Relaxed surfaces of Cs2NaInBi2 (Ibam)

Miller indices refer to the conventional cell with roughly a = 7.5 Å, b = 17.4 Å, c = 7.5 Å. A slab's termination, or an adsorbate's site, needn't be the most stable one. Unless it was free, the lattice is the bulk crystal's, which may come from another functional.

A (010) slab (8 Bi, 8 Cs, 4 In and 4 Na atoms), relaxed in r2SCAN:
24
Lattice="7.5348 0 0 0 7.5834 0 0 0 31.1347" pbc="T T F"
Cs 0 1.944 8.214
Cs 3.767 5.639 8.214
Bi 3.767 1.673 9.498
Bi 0 5.911 9.498
In 1.884 0 11.164
In 5.651 0 11.164
Na 1.884 3.792 11.171
Na 5.651 3.792 11.171
Bi 0 1.665 12.828
Bi 3.767 5.918 12.828
Cs 3.767 1.985 14.14
Cs 0 5.598 14.14
Cs 0 1.806 16.995
Cs 3.767 5.777 16.995
Bi 3.767 2.127 18.306
Bi 0 5.457 18.306
Na 1.884 0 19.963
Na 5.651 0 19.963
In 1.884 3.792 19.971
In 5.651 3.792 19.971
Bi 0 2.119 21.637
Bi 3.767 5.464 21.637
Cs 3.767 1.848 22.921
Cs 0 5.736 22.921
